Relaxed surfaces of SeSb4Te2As2 (P-3m1)

Miller indices refer to the conventional cell with roughly a = 4.1 Å, c = 17.4 Å. A slab's termination, or an adsorbate's site, needn't be the most stable one. Unless it was free, the lattice is the bulk crystal's, which may come from another functional.

A (0001) slab (2 As, 4 Sb, 1 Se and 2 Te atoms), relaxed in r2SCAN+rVV10 with the first 3 atoms held:
9
Lattice="4.1164 0 0 -2.0582 3.5649 0 0 0 29.1202" pbc="T T F"
Sb 0 0 11.975
Te 0 2.377 14.803
Sb 2.058 1.188 16.571
Sb 0 0 7.132
As 0 2.377 8.504
As 2.058 1.188 10.613
Se 0 0 18.396
Sb 0 2.377 20.225
Te 2.058 1.188 21.98

A (01-12) slab (16 As, 32 Sb, 8 Se and 16 Te atoms), relaxed in r2SCAN+rVV10 with the first 22 atoms held:
72
Lattice="8.2327 0 0 0 19.0531 0 0 0 27.5035" pbc="T T F"
As 2.058 10.333 11.94
As 6.175 10.333 11.94
As 0 12.722 12.258
As 4.116 12.722 12.258
Sb 2.058 14.436 12.847
Sb 6.175 14.436 12.847
Te 0 17.504 12.891
Te 4.116 17.504 12.891
Sb 2.058 0.535 13.331
Sb 6.175 0.535 13.331
Se 0 2.668 13.752
Se 4.116 2.668 13.752
Sb 2.058 4.801 14.173
Sb 6.175 4.801 14.173
Te 0 6.885 14.613
Te 4.116 6.885 14.613
Sb 2.058 9.953 14.656
Sb 6.175 9.953 14.656
As 0 11.667 15.246
As 4.116 11.667 15.246
As 2.058 14.056 15.563
As 6.175 14.056 15.563
Se 0 18.68 7.245
Sb 2.008 1.48 7.593
Sb 6.225 1.48 7.593
Te 0 3.484 7.755
Te 4.116 3.846 7.865
Sb 2.047 6.924 8.465
Sb 6.186 6.924 8.465
As 0 8.645 8.913
As 4.116 8.581 8.901
As 2.061 11.146 9.38
As 6.172 11.146 9.38
Sb 0 12.838 9.534
Sb 4.116 12.845 9.537
Te 2.053 15.797 9.488
Te 6.18 15.797 9.488
Sb 0 17.788 9.842
Sb 4.116 17.69 9.942
Se 2.05 1.187 10.365
Se 6.183 1.187 10.365
Sb 4.116 3.49 10.634
Sb 0 3.122 10.871
Te 2.01 5.539 11.072
Te 6.223 5.539 11.072
Sb 4.116 8.533 11.592
Sb 0 8.563 11.569
Sb 4.116 15.826 15.934
Sb 0 15.856 15.912
Te 2.107 18.85 16.432
Te 6.126 18.85 16.432
Sb 4.116 2.214 16.633
Sb 0 1.846 16.869
Se 2.067 4.148 17.138
Se 6.166 4.148 17.138
Sb 0 6.699 17.562
Sb 4.116 6.601 17.662
Te 2.064 8.592 18.016
Te 6.169 8.592 18.016
Sb 0 11.544 17.967
Sb 4.116 11.551 17.97
As 2.055 13.243 18.124
As 6.178 13.243 18.124
As 4.116 15.744 18.591
As 0 15.808 18.602
Sb 2.07 17.465 19.038
Sb 6.163 17.465 19.038
Te 0 1.49 19.638
Te 4.116 1.852 19.748
Sb 2.108 3.856 19.91
Sb 6.125 3.856 19.91
Se 4.116 5.709 20.258

A (01-15) slab (10 As, 20 Sb, 5 Se and 10 Te atoms), relaxed in r2SCAN+rVV10 with the first 15 atoms held:
45
Lattice="4.1164 0 0 -2.0582 25.0977 0 0 0 26.0696" pbc="T T F"
Sb 0 0.406 10.981
Sb 2.058 12.113 10.987
Te 0 23.415 11.401
Te 0 9.278 12.159
Sb 2.058 7.189 12.579
Sb 2.058 20.58 12.573
As 0 18.772 12.709
Se 0 5.064 13.035
As 2.058 16.453 13.361
Sb 2.058 2.938 13.491
Sb 0 14.645 13.497
Te 0 0.849 13.91
Te 2.058 11.809 14.669
Sb 0 9.721 15.088
Sb 0 23.112 15.083
Te 0 3.961 7.165
Sb 2.058 1.829 7.615
Sb 2.057 15.629 7.766
As -0.001 13.911 8.108
Se 2.057 24.915 8.187
As 2.057 11.123 8.541
Sb -0.001 22.671 8.647
Sb -0.002 9.415 8.878
Te 2.056 20.684 9.215
Te 2.058 6.684 9.633
Sb -0.001 4.613 9.988
Sb -0.001 18.067 10.092
Se 2.058 2.411 10.306
As 2.057 16.34 10.359
As 0 13.859 10.629
As 2.058 21.366 15.441
As 0.001 18.884 15.71
Se 2.059 7.716 15.764
Sb 2.059 17.158 15.977
Sb 0.001 5.514 16.081
Te 2.059 3.443 16.437
Te 0.002 14.54 16.855
Sb 0.002 0.712 17.192
Sb 2.06 12.554 17.422
As 0.001 24.102 17.528
Se 0.001 10.31 17.882
As 2.059 21.314 17.961
Sb 0.001 19.596 18.304
Sb 2.059 8.298 18.455
Te 0 6.166 18.904

A (11-25) slab (12 As, 24 Sb, 6 Se and 12 Te atoms), relaxed in r2SCAN+rVV10 with the first 20 atoms held:
54
Lattice="7.1297 0 0 3.5649 20.4472 0 0 0 24.8972" pbc="T T F"
Sb 4.753 15.767 10.643
Sb 5.941 19.949 10.697
Sb 3.565 4.509 11.232
As 4.753 8.54 11.198
Te 5.941 13.203 11.532
Te 4.753 1.029 11.587
Se 7.13 17.34 11.559
As 5.941 5.692 11.921
Sb 7.13 9.723 11.887
Sb 8.318 14.731 12.422
Sb 9.506 18.913 12.476
Sb 7.13 3.473 13.011
As 8.318 7.504 12.976
Te 2.377 12.167 13.31
Se 3.565 16.304 13.338
Te 4.753 20.441 13.365
As 2.377 4.657 13.7
Sb 3.565 8.687 13.665
Sb 4.753 13.695 14.2
Sb 5.941 17.877 14.254
Sb 2.375 2.031 7.469
Sb 3.491 6.228 7.714
As 5.875 7.362 7.918
As 4.948 9.682 7.866
Se 6.949 20.144 7.897
Te 4.727 3.549 7.964
Te 5.817 15.546 8.008
Sb 6.918 11.31 8.464
Sb 8.103 16.814 8.929
Sb 5.875 0.649 9.007
Sb 7.132 5.519 9.532
As 8.355 9.38 9.504
Te 9.483 14.406 9.586
Se 3.479 18.637 9.912
Sb 3.572 10.611 10.003
Te 1.151 2.198 10.051
As 2.401 6.654 10.149
As 4.729 6.542 14.749
Te 5.978 10.998 14.846
Sb 3.557 2.585 14.894
Se 7.215 15.006 14.985
Te 8.341 19.238 15.311
As 5.905 3.816 15.393
Sb 7.127 7.677 15.365
Sb 8.385 12.547 15.89
Sb 9.721 16.83 15.968
Sb 7.342 1.887 16.433
Te 2.403 9.648 16.933
Te 4.878 18.097 16.89
As 2.182 3.514 17.031
As 1.255 5.834 16.979
Se 3.745 13.499 17
Sb 3.639 6.968 17.183
Sb 4.755 11.165 17.429

A (11-25) slab (12 As, 24 Sb, 6 Se and 12 Te atoms), relaxed in r2SCAN+rVV10 with the first 20 atoms held:
54
Lattice="7.1297 0 0 3.5649 20.4472 0 0 0 24.8972" pbc="T T F"
Sb 4.753 15.767 10.643
Sb 5.941 19.949 10.697
Sb 3.565 4.509 11.232
As 4.753 8.54 11.198
Te 5.941 13.203 11.532
Te 4.753 1.029 11.587
Se 7.13 17.34 11.559
As 5.941 5.692 11.921
Sb 7.13 9.723 11.887
Sb 8.318 14.731 12.422
Sb 9.506 18.913 12.476
Sb 7.13 3.473 13.011
As 8.318 7.504 12.976
Te 2.377 12.167 13.31
Se 3.565 16.304 13.338
Te 4.753 20.441 13.365
As 2.377 4.657 13.7
Sb 3.565 8.687 13.665
Sb 4.753 13.695 14.2
Sb 5.941 17.877 14.254
Sb 2.411 1.999 7.463
Sb 3.528 6.235 7.721
Te 4.724 3.606 7.889
As 5.917 7.387 7.928
As 4.956 9.696 7.864
Se 6.997 20.13 7.888
Te 5.814 15.458 7.961
Sb 6.95 11.327 8.397
Sb 8.129 16.667 8.695
Sb 5.942 0.561 9
Sb 7.148 5.538 9.536
As 8.359 9.413 9.506
Te 9.451 14.324 9.704
Se 3.479 18.741 9.68
Sb 3.593 10.623 10.003
Te 1.221 2.177 10.077
As 2.415 6.661 10.164
As 4.715 6.536 14.733
Te 5.908 11.019 14.82
Sb 3.537 2.573 14.894
Se 7.216 14.903 15.217
Te 8.374 19.319 15.193
As 5.9 3.783 15.392
Sb 7.111 7.658 15.362
Sb 8.318 12.635 15.897
Sb 9.695 16.977 16.202
Sb 7.309 1.869 16.5
Te 4.881 18.185 16.936
As 2.174 3.5 17.033
As 1.213 5.809 16.969
Te 2.405 9.59 17.008
Se 3.698 13.514 17.01
Sb 3.601 6.961 17.176
Sb 4.719 11.197 17.434

A (0 1 -1 10) slab (14 As, 28 Sb, 7 Se and 14 Te atoms), relaxed in r2SCAN+rVV10 with the first 27 atoms held:
63
Lattice="4.1164 0 0 0 39.7872 0 0 0 28.0983" pbc="T T F"
Te 2.058 13.305 11.889
Sb 0 30.549 11.883
Sb 0 1.321 11.986
As 2.058 23.687 12.35
Se 0 6.388 12.466
As 2.058 28.877 12.582
Sb 0 11.455 12.946
Sb 0 22.014 13.049
Te 2.058 39.258 13.043
Te 0 16.499 13.472
Sb 2.058 33.743 13.466
Sb 2.058 4.515 13.569
As 0 26.881 13.933
Se 2.058 9.582 14.049
As 0 32.071 14.166
Sb 2.058 14.649 14.529
Te 0 2.665 14.626
Sb 2.058 25.208 14.632
Sb 0 36.937 15.049
Te 2.058 19.693 15.055
Sb 0 7.709 15.152
As 2.058 30.075 15.516
Se 0 12.776 15.632
As 2.058 35.265 15.749
Sb 0 17.843 16.112
Te 2.058 5.859 16.209
Sb 0 28.402 16.215
Te 0 3.541 7.19
Sb 2.058 1.612 8.356
Te 2.058 6.925 8.669
Sb 0 24.417 8.87
Se 0 39.76 9.502
Sb 0 5.04 9.589
As 2.058 17.346 9.605
As 2.058 22.95 9.751
Te 0 10.097 10.299
Sb 2.058 27.58 10.25
Sb 0 15.779 10.399
Se 2.058 3.032 10.683
Sb 2.058 37.585 10.652
As 0 20.592 10.782
As 0 26.001 11.054
Sb 2.058 8.248 11.337
Te 0 35.746 11.433
Sb 2.058 19.027 11.657
Sb 2.058 0.137 16.441
Te 0 23.206 16.665
Sb 2.058 10.916 16.762
As 0 32.95 17.044
As 0 38.36 17.316
Se 2.058 16.133 17.416
Sb 2.058 21.367 17.446
Sb 0 3.386 17.699
Te 0 9.067 17.8
Sb 2.058 31.372 17.848
As 2.058 36.002 18.347
As 2.058 1.819 18.494
Sb 0 14.125 18.509
Se 0 19.191 18.596
Sb 0 34.534 19.228
Te 2.058 12.24 19.429
Sb 2.058 17.553 19.742
Te 0 15.623 20.908

A (10-12) slab (16 As, 32 Sb, 8 Se and 16 Te atoms), relaxed in r2SCAN+rVV10 with the first 26 atoms held:
72
Lattice="8.2327 0 0 0 19.0531 0 0 0 27.5035" pbc="T T F"
As 0 5.607 11.519
As 4.116 5.607 11.519
Te 2.058 9.945 11.988
Te 6.175 9.945 11.988
Se 0 13.717 12.229
Se 4.116 13.717 12.229
Te 2.058 17.49 12.47
Te 6.175 17.49 12.47
As 0 2.774 12.939
As 4.116 2.774 12.939
Sb 2.058 6.432 13.134
Sb 6.175 6.432 13.134
Sb 0 11.14 13.752
Sb 4.116 11.14 13.752
Sb 2.058 14.961 14.012
Sb 6.175 14.961 14.012
Sb 0 0.615 14.63
Sb 4.116 0.615 14.63
As 2.058 4.273 14.825
As 6.175 4.273 14.825
Te 0 8.611 15.294
Te 4.116 8.611 15.294
Se 2.058 12.383 15.535
Se 6.175 12.383 15.535
Te 0 16.156 15.776
Te 4.116 16.156 15.776
Sb 0 13.854 7.28
Sb 4.116 3.617 7.826
Sb 0 3.53 7.858
As 2.066 6.555 8.419
As 6.167 6.555 8.419
Sb 2.107 17.839 8.378
Sb 6.126 17.839 8.378
Te 0 11.304 8.581
Te 4.116 11.371 8.571
Se 1.932 14.891 8.659
Se 6.3 14.891 8.659
Te 4.116 0.979 8.904
Te 0 0.92 9.009
As 2.057 4.28 9.477
As 6.176 4.28 9.477
Sb 0 7.632 9.807
Sb 4.116 7.669 9.828
Sb 2.159 12.391 10.37
Sb 6.073 12.391 10.37
Sb 0 16.394 10.44
Sb 4.116 16.672 10.418
Sb 2.062 1.706 11.534
Sb 6.171 1.706 11.534
As 2.061 1.64 16.09
As 6.171 1.64 16.09
Sb 0 5.429 16.149
Sb 4.116 5.518 16.165
Sb 1.981 10.017 17.089
Sb 6.251 10.017 17.089
Sb 0 13.664 17.678
Sb 4.116 13.899 17.672
As 4.116 3.378 18.103
Sb 2.055 18.967 18.131
Sb 6.177 18.967 18.131
As 0 3.439 18.197
Te 1.92 6.979 18.594
Te 6.313 6.979 18.594
Se 0 11.057 18.707
Se 4.116 10.414 19.162
Te 2.037 14.791 19.333
Te 6.196 14.791 19.333
As 0 1.169 19.359
As 4.116 1.17 19.362
Sb 2.111 4.336 19.676
Sb 6.121 4.336 19.676
Sb 4.116 8.051 20.086

A (10-12) slab (16 As, 32 Sb, 8 Se and 16 Te atoms), relaxed in r2SCAN+rVV10 with the first 26 atoms held:
72
Lattice="8.2327 0 0 0 19.0531 0 0 0 27.5035" pbc="T T F"
As 0 5.607 11.519
As 4.116 5.607 11.519
Te 2.058 9.945 11.988
Te 6.175 9.945 11.988
Se 0 13.717 12.229
Se 4.116 13.717 12.229
Te 2.058 17.49 12.47
Te 6.175 17.49 12.47
As 0 2.774 12.939
As 4.116 2.774 12.939
Sb 2.058 6.432 13.134
Sb 6.175 6.432 13.134
Sb 0 11.14 13.752
Sb 4.116 11.14 13.752
Sb 2.058 14.961 14.012
Sb 6.175 14.961 14.012
Sb 0 0.615 14.63
Sb 4.116 0.615 14.63
As 2.058 4.273 14.825
As 6.175 4.273 14.825
Te 0 8.611 15.294
Te 4.116 8.611 15.294
Se 2.058 12.383 15.535
Se 6.175 12.383 15.535
Te 0 16.156 15.776
Te 4.116 16.156 15.776
Sb 0 13.783 7.227
Sb 4.116 3.561 7.842
Sb 0 3.514 7.86
As 2.062 6.521 8.415
As 6.171 6.521 8.415
Sb 2.055 17.785 8.371
Sb 6.178 17.785 8.371
Te 0 11.266 8.583
Te 4.116 11.345 8.575
Se 1.92 14.849 8.605
Se 6.313 14.849 8.605
Te 4.116 0.927 8.913
Te 0 0.893 8.982
As 2.058 4.247 9.486
As 6.175 4.247 9.486
Sb 0 7.618 9.794
Sb 4.116 7.649 9.806
Sb 2.157 12.384 10.36
Sb 6.076 12.384 10.36
Sb 0 16.397 10.354
Sb 4.116 16.66 10.464
Sb 2.062 1.707 11.53
Sb 6.171 1.707 11.53
As 2.06 1.643 16.088
As 6.173 1.643 16.088
Sb 0 5.428 16.154
Sb 4.116 5.514 16.169
Sb 1.981 10.023 17.086
Sb 6.251 10.023 17.086
Sb 0 13.665 17.681
Sb 4.116 13.914 17.68
As 4.116 3.386 18.115
Sb 2.055 18.974 18.135
Sb 6.178 18.974 18.135
As 0 3.44 18.205
Te 1.918 6.988 18.594
Te 6.315 6.988 18.594
Se 0 11.053 18.711
Se 4.116 10.42 19.159
Te 2.033 14.797 19.341
Te 6.2 14.797 19.341
As 0 1.17 19.374
As 4.116 1.175 19.37
Sb 2.108 4.348 19.685
Sb 6.124 4.348 19.685
Sb 4.116 8.059 20.087

A (10-12) slab (24 As, 48 Sb, 12 Se and 24 Te atoms), relaxed in r2SCAN+rVV10 with the first 26 atoms held:
108
Lattice="8.2327 0 0 0 19.0531 0 0 0 34.1152" pbc="T T F"
As 2.058 4.273 14.825
As 6.175 4.273 14.825
Te 0 8.611 15.294
Te 4.116 8.611 15.294
Se 2.058 12.383 15.535
Se 6.175 12.383 15.535
Te 0 16.156 15.776
Te 4.116 16.156 15.776
As 2.058 1.44 16.245
As 6.175 1.44 16.245
Sb 0 5.098 16.439
Sb 4.116 5.098 16.439
Sb 2.058 9.806 17.058
Sb 6.175 9.806 17.058
Sb 0 13.627 17.318
Sb 4.116 13.627 17.318
Sb 2.058 18.334 17.936
Sb 6.175 18.334 17.936
As 0 2.939 18.131
As 4.116 2.939 18.131
Te 2.058 7.277 18.6
Te 6.175 7.277 18.6
Se 0 11.049 18.841
Se 4.116 11.049 18.841
Te 2.058 14.822 19.082
Te 6.175 14.822 19.082
Sb 0 13.541 6.986
Sb 0 3.518 7.987
Sb 4.116 3.541 7.983
Sb 2.011 17.698 8.126
Sb 6.222 17.698 8.126
Se 1.889 14.729 8.296
Se 6.344 14.729 8.296
Te 0 11.139 8.571
Te 4.116 11.29 8.553
As 2.056 6.431 8.665
As 6.177 6.431 8.665
Te 4.116 0.835 8.817
Te 0 0.823 8.857
As 2.058 4.135 9.654
As 6.174 4.135 9.654
Sb 0 16.382 9.943
Sb 0 7.513 10.051
Sb 4.116 7.517 10.053
Sb 2.149 12.419 10.247
Sb 6.083 12.419 10.247
Sb 4.116 16.692 10.236
Sb 2.078 1.579 11.514
Sb 6.155 1.579 11.514
As 0 5.495 11.794
As 4.116 5.49 11.795
Te 2.037 10 11.956
Te 6.195 10 11.956
Se 4.116 13.644 12.107
Te 2.054 17.605 12.215
Te 6.178 17.605 12.215
Se 0 13.727 12.267
As 0 2.544 12.985
As 4.116 2.566 13.019
Sb 2.06 6.457 13.277
Sb 6.173 6.457 13.277
Sb 4.116 11.227 13.641
Sb 0 11.284 13.673
Sb 2.036 15.022 13.909
Sb 6.196 15.022 13.909
Sb 0 0.487 14.723
Sb 4.116 0.467 14.728
As 0 0.191 19.482
As 4.116 0.196 19.467
Sb 2.054 3.973 19.58
Sb 6.179 3.973 19.58
Sb 0 8.437 20.37
Sb 4.116 8.485 20.386
Sb 2.098 12.369 20.747
Sb 6.135 12.369 20.747
Sb 0 17.161 21.209
Sb 4.116 17.151 21.194
As 2.032 1.948 21.373
As 6.201 1.948 21.373
Te 0 5.892 21.908
Te 4.116 5.904 21.925
Se 2.046 9.455 22.329
Se 6.187 9.455 22.329
Te 4.116 13.465 22.515
Te 0 13.41 22.577
As 2.066 18.22 22.617
As 6.167 18.22 22.617
Sb 4.116 2.909 22.805
Sb 0 2.996 22.837
Sb 2.131 7.213 23.802
Sb 6.102 7.213 23.802
Sb 4.116 10.797 24.418
Sb 0 11.083 24.414
As 0 0.716 24.645
Sb 2.069 16.361 24.556
Sb 6.164 16.361 24.556
As 4.116 0.748 24.745
Te 2.22 4.258 25.371
Te 6.012 4.258 25.371
Se 4.116 8.255 25.469
Se 0 7.69 25.848
As 0 17.542 25.851
As 4.116 17.521 25.881
Te 2.083 11.939 26.078
Te 6.149 11.939 26.078
Sb 2.002 1.557 26.275
Sb 6.231 1.557 26.275
Sb 0 5.329 26.822

A (10-12) slab (24 As, 48 Sb, 12 Se and 24 Te atoms), relaxed in r2SCAN+rVV10 with the first 26 atoms held:
108
Lattice="8.2327 0 0 0 19.0531 0 0 0 34.1152" pbc="T T F"
As 2.058 4.273 14.825
As 6.175 4.273 14.825
Te 0 8.611 15.294
Te 4.116 8.611 15.294
Se 2.058 12.383 15.535
Se 6.175 12.383 15.535
Te 0 16.156 15.776
Te 4.116 16.156 15.776
As 2.058 1.44 16.245
As 6.175 1.44 16.245
Sb 0 5.098 16.439
Sb 4.116 5.098 16.439
Sb 2.058 9.806 17.058
Sb 6.175 9.806 17.058
Sb 0 13.627 17.318
Sb 4.116 13.627 17.318
Sb 2.058 18.334 17.936
Sb 6.175 18.334 17.936
As 0 2.939 18.131
As 4.116 2.939 18.131
Te 2.058 7.277 18.6
Te 6.175 7.277 18.6
Se 0 11.049 18.841
Se 4.116 11.049 18.841
Te 2.058 14.822 19.082
Te 6.175 14.822 19.082
Sb 0 13.595 7.026
Sb 0 3.525 7.987
Sb 4.116 3.556 7.976
Sb 2.012 17.707 8.135
Sb 6.221 17.707 8.135
Se 1.897 14.761 8.345
Se 6.336 14.761 8.345
As 2.057 6.456 8.647
As 6.176 6.456 8.647
Te 0 11.159 8.558
Te 4.116 11.301 8.555
Te 4.116 0.84 8.815
Te 0 0.829 8.874
As 2.061 4.163 9.646
As 6.172 4.163 9.646
Sb 0 7.52 10.047
Sb 0 16.419 10.024
Sb 4.116 7.527 10.052
Sb 4.116 16.715 10.245
Sb 2.15 12.418 10.258
Sb 6.083 12.418 10.258
Sb 2.074 1.599 11.498
Sb 6.158 1.599 11.498
As 0 5.5 11.794
As 4.116 5.493 11.794
Te 2.038 9.998 11.956
Te 6.195 9.998 11.956
Se 4.116 13.642 12.101
Te 2.047 17.629 12.231
Te 6.185 17.629 12.231
Se 0 13.732 12.273
As 0 2.54 12.983
As 4.116 2.556 13.014
Sb 2.06 6.462 13.278
Sb 6.173 6.462 13.278
Sb 4.116 11.222 13.648
Sb 0 11.278 13.679
Sb 2.031 15.021 13.915
Sb 6.201 15.021 13.915
Sb 0 0.485 14.726
Sb 4.116 0.463 14.731
As 0 0.191 19.483
As 4.116 0.193 19.47
Sb 2.053 3.973 19.584
Sb 6.18 3.973 19.584
Sb 0 8.433 20.372
Sb 4.116 8.481 20.388
Sb 2.098 12.361 20.747
Sb 6.134 12.361 20.747
Sb 4.116 17.144 21.193
Sb 0 17.156 21.207
As 2.032 1.949 21.376
As 6.201 1.949 21.376
Te 0 5.89 21.91
Te 4.116 5.901 21.927
Se 2.047 9.456 22.324
Se 6.185 9.456 22.324
Te 4.116 13.458 22.514
Te 0 13.409 22.576
As 2.065 18.213 22.619
As 6.168 18.213 22.619
Sb 4.116 2.907 22.807
Sb 0 2.991 22.844
Sb 2.129 7.211 23.799
Sb 6.104 7.211 23.799
Sb 4.116 10.79 24.422
Sb 0 11.082 24.413
Sb 2.067 16.35 24.557
Sb 6.165 16.35 24.557
As 0 0.703 24.653
As 4.116 0.735 24.746
Te 2.22 4.259 25.369
Te 6.013 4.259 25.369
Se 4.116 8.253 25.467
Se 0 7.692 25.845
As 0 17.525 25.86
As 4.116 17.505 25.887
Te 2.082 11.939 26.078
Te 6.151 11.939 26.078
Sb 2.006 1.557 26.278
Sb 6.227 1.557 26.278
Sb 0 5.331 26.821

A (01-11) slab (6 As, 12 Sb, 3 Se and 6 Te atoms), relaxed in r2SCAN+rVV10 with the first 11 atoms held:
27
Lattice="4.1164 0 0 -2.0582 18.0248 0 0 0 24.5088" pbc="T T F"
Te 0 3.988 10.38
Te 0 14.742 10.634
Sb 2.058 6.995 10.985
Sb 2.058 16.71 11.45
As 0 8.573 11.879
Se 2.058 0.705 12.254
As 2.058 10.862 12.63
Sb 0 2.724 13.059
Sb 0 12.44 13.524
Te 2.058 4.693 13.874
Te 2.058 15.447 14.129
Te 2.058 13.893 6.957
Sb 0 15.612 7.868
Sb 0 5.658 7.972
As 2.058 7.405 8.384
Se 2.058 17.947 9.077
As 0 9.891 9.518
Sb 2.058 1.898 9.562
Sb 2.058 11.543 9.904
Sb 0 7.892 14.605
Sb 0 17.536 14.947
As 2.058 9.544 14.991
Se 0 1.488 15.431
As 0 12.03 16.125
Sb 2.058 13.777 16.537
Sb 2.058 3.823 16.641
Te 0 5.542 17.551

A (21-32) slab (16 As, 32 Sb, 8 Se and 16 Te atoms), relaxed in r2SCAN+rVV10 with the first 30 atoms held:
72
Lattice="10.8909 0 0 -3.1117 17.8731 0 0 0 26.462" pbc="T T F"
Te 1.556 13.242 11.136
Se -0.778 16.857 11.233
Te 0 2.599 11.33
As 8.557 6.817 11.519
Sb 6.223 10.31 11.597
Sb 3.89 14.922 11.847
Sb 4.668 0.716 11.951
Sb 2.334 5.328 12.201
As 0 8.821 12.279
Te 8.557 13.039 12.468
Se 6.223 16.654 12.565
Te 7.001 2.396 12.662
As 4.668 6.614 12.851
Sb 2.334 10.107 12.929
Sb 0 14.719 13.179
Sb 0.778 0.513 13.283
Sb 9.335 5.125 13.533
As 7.001 8.618 13.611
Te 4.668 12.836 13.8
Se 2.334 16.451 13.897
Te 3.112 2.193 13.994
As 0.778 6.411 14.183
Sb -1.556 9.904 14.261
Sb 7.001 14.516 14.511
Sb 7.779 0.31 14.615
Sb 5.445 4.922 14.865
As 3.112 8.415 14.943
Te 0.778 12.633 15.132
Se -1.556 16.248 15.229
Te 10.113 1.99 15.326
Te 2.259 13.684 7.04
Sb 4.466 15.357 7.793
Te -1.67 13.565 8.259
Se 7.017 17.189 8.628
As 0.78 9.407 8.692
Sb 0.682 14.978 8.919
Sb 2.832 5.628 9.231
As 5.072 7.056 9.155
Se 3.221 16.897 9.439
Sb 1.67 1.01 9.505
Sb -0.925 5.691 9.605
Te 5.425 13.439 9.699
Te 4.084 2.559 9.901
Sb 2.864 10.568 9.863
As 7.866 8.931 10.012
As 1.026 7.388 10.117
Sb 7.814 15.035 10.248
Sb -0.949 10.523 10.432
Sb 8.67 0.471 10.455
As 4.247 8.588 10.919
Sb 6.228 5.46 10.98
As 7.422 6.644 15.543
Sb 5.441 9.772 15.482
Sb 1.727 4.709 16.03
Sb 2.999 14.761 16.007
Sb 3.855 0.198 16.215
As -0.248 7.844 16.345
As 3.803 6.301 16.45
Sb 8.805 4.664 16.599
Te 7.585 12.673 16.561
Te 6.244 1.793 16.763
Sb 1.703 9.541 16.857
Sb -0.892 14.222 16.957
Se 5.337 16.208 17.023
Sb 8.837 9.604 17.231
As 6.597 8.177 17.307
Sb 0.096 0.255 17.543
As -0.002 5.825 17.77
Se 1.54 15.916 17.834
Te 2.448 1.667 18.203
Sb 4.091 17.748 18.669
Te 9.41 1.548 19.422

A (21-32) slab (24 As, 48 Sb, 12 Se and 24 Te atoms), relaxed in r2SCAN+rVV10 with the first 30 atoms held:
108
Lattice="10.8909 0 0 -3.1117 17.8731 0 0 0 31.79" pbc="T T F"
Te 4.668 12.836 13.8
Se 2.334 16.451 13.897
Te 3.112 2.193 13.994
As 0.778 6.411 14.183
Sb -1.556 9.904 14.261
Sb 7.001 14.516 14.511
Sb 7.779 0.31 14.615
Sb 5.445 4.922 14.865
As 3.112 8.415 14.943
Te 0.778 12.633 15.132
Se -1.556 16.248 15.229
Te 10.113 1.99 15.326
As 7.779 6.208 15.515
Sb 5.445 9.701 15.593
Sb 3.112 14.313 15.843
Sb 3.89 0.107 15.947
Sb 1.556 4.719 16.197
As -0.778 8.212 16.275
Te 7.779 12.43 16.464
Se 5.445 16.045 16.561
Te 6.223 1.787 16.658
As 3.89 6.004 16.847
Sb 1.556 9.498 16.925
Sb -0.778 14.11 17.175
Sb 7.779 17.777 17.279
Sb 8.557 4.515 17.529
As 6.223 8.009 17.607
Te 3.89 12.226 17.796
Se 1.556 15.842 17.893
Te 2.334 1.584 17.99
Te 2.211 13.634 7.03
Sb 4.428 15.266 7.799
Te -1.76 13.623 8.169
Se 7.015 17.183 8.465
As 0.828 9.38 8.735
Sb 0.582 15.023 8.797
As 4.972 6.924 9.169
Sb 1.82 1.114 9.345
Sb 2.68 5.535 9.36
Sb 9.824 5.819 9.438
Se 3.211 16.795 9.496
Te 5.443 13.411 9.743
Te 4.23 2.621 9.83
As 7.887 8.853 9.933
Sb 2.883 10.541 9.964
As 0.937 7.363 10.13
Sb 7.773 15.166 10.152
Sb 8.686 0.587 10.257
Sb -0.944 10.417 10.478
As 4.212 8.459 10.917
Sb 6.175 5.388 11.024
Te 0.055 2.561 11.113
Te 1.387 13.368 11.069
Se -0.77 17.076 11.051
As 8.423 6.825 11.446
Sb 6.254 10.067 11.617
Sb 3.787 14.951 11.776
Sb 4.821 0.899 11.999
Sb 2.446 5.013 12.314
Se 6.139 16.842 12.288
As 0.024 8.807 12.431
Te 8.494 13.092 12.467
Te 7.143 2.41 12.694
As 4.589 6.507 12.928
Sb 2.159 10.301 12.936
Sb 0.782 0.531 13.182
Sb -0.103 14.72 13.237
Sb 9.377 5.091 13.636
As 7.045 8.56 13.753
As -0.044 5.859 18.037
Sb 8.515 9.328 18.154
Sb 6.22 13.889 18.608
Sb 3.993 17.572 18.553
Sb 4.843 4.119 18.854
As 2.412 7.912 18.862
Te -0.141 12.009 19.096
Te 9.398 1.328 19.323
As 6.978 5.613 19.359
Sb 4.556 9.406 19.476
Se -2.25 15.451 19.502
Sb 2.181 13.521 19.791
Sb 0.103 17.342 20.014
Sb 0.747 4.353 20.173
As 9.47 7.594 20.344
Te 5.614 1.051 20.721
Te 6.946 11.859 20.677
Se 4.66 15.217 20.739
Sb 0.826 9.031 20.766
As 2.789 5.961 20.873
Sb 7.946 4.003 21.312
Sb -1.685 13.833 21.533
Sb 7.008 17.126 21.638
As 6.064 7.056 21.66
Sb 4.118 3.879 21.826
As -0.885 5.567 21.857
Te 1.558 1.008 22.047
Te 2.771 11.799 21.96
Se 0.679 15.498 22.294
Sb 8.068 8.601 22.352
Sb 4.321 8.884 22.43
Sb 5.181 13.305 22.445
As 2.029 7.495 22.621
Sb 3.308 17.27 22.993
As 6.173 5.039 23.055
Se 7.766 15.11 23.325
Te 8.761 0.797 23.621
Sb -0.539 17.027 23.991
Te 4.791 0.785 24.76
